Relaxed point defects in KNdO2 (R-3m)

Each is one defect in a periodic cell, named by the atoms that it adds and removes. Nearby atoms may have rearranged, and its site needn't be the most stable one. Unless it was free, the lattice is the bulk crystal's, which may come from another functional.

One interstitial Cu atom (CuK16Nd16O32), relaxed in r2SCAN with the lattice free:
65
Lattice="-7.2621 -4.1928 -6.2367 0.042 -8.4044 6.2014 -7.2574 4.2386 6.2013" pbc="T T T"
O -9.159 -3.056 -4.277
O -5.473 -3.067 -4.328
Nd -10.889 -2.092 -3.062
Nd -7.26 -2.063 -3.065
O -7.242 -4.232 -1.999
K -7.212 -6.275 -0.068
K -5.398 -9.386 -0.002
K -3.635 -6.283 -0.041
K -5.431 -3.173 -0.041
K -8.999 -3.149 -0.002
K -7.27 0.047 0.024
K -10.852 0.052 0.031
O -14.436 -2.017 1.566
O -1.799 -5.249 1.847
O -3.617 -2.099 1.847
O -7.252 -8.387 1.891
O -3.611 -8.385 1.872
O -12.656 -5.332 1.924
O -9.062 -5.253 1.891
O -5.428 -5.245 1.879
O -10.822 -2.134 1.873
O -7.239 -2.101 1.872
O -9.056 1.089 1.941
O -10.901 -8.405 1.96
O -5.459 1.106 1.983
Nd -1.814 -7.347 3.049
Nd -5.441 -1.063 3.049
Nd -12.654 -0.988 2.976
Nd -1.813 -1.034 3.046
Nd -3.603 -10.487 3.093
Nd -12.686 -7.311 3.14
Nd -9.048 -7.335 3.13
Nd -5.424 -7.333 3.093
Nd -10.846 -4.184 3.136
Nd -7.235 -4.197 3.093
Nd -3.611 -4.196 3.055
Nd -9.056 -1.043 3.093
Nd -7.305 2.1 3.209
O -12.715 -3.084 4.202
O -1.758 -3.126 4.225
O -10.903 0.023 4.244
O -9.042 -9.431 4.339
O -5.42 -9.429 4.313
O -10.861 -6.281 4.339
O -7.231 -6.285 4.306
O -3.597 -6.277 4.294
O -9.048 -3.145 4.313
O -5.407 -3.143 4.294
O -7.228 -0.059 4.312
O -3.542 -0.07 4.261
O -5.522 3.13 4.619
K -3.66 -8.382 6.187
K -0.331 -7.77 6.211
K -9.024 -5.247 6.226
K -1.871 -5.102 6.211
K -3.526 -2.236 6.211
K -7.261 -2.145 6.187
K -5.067 0.433 6.211
K -9.107 1.06 6.154
Cu -6.348 2.653 6.211
K -5.447 -5.256 6.253
O -7.202 -4.208 8.184
Nd -7.231 0.019 9.247
O -9.095 -5.157 10.513
O -7.261 -1.96 10.462
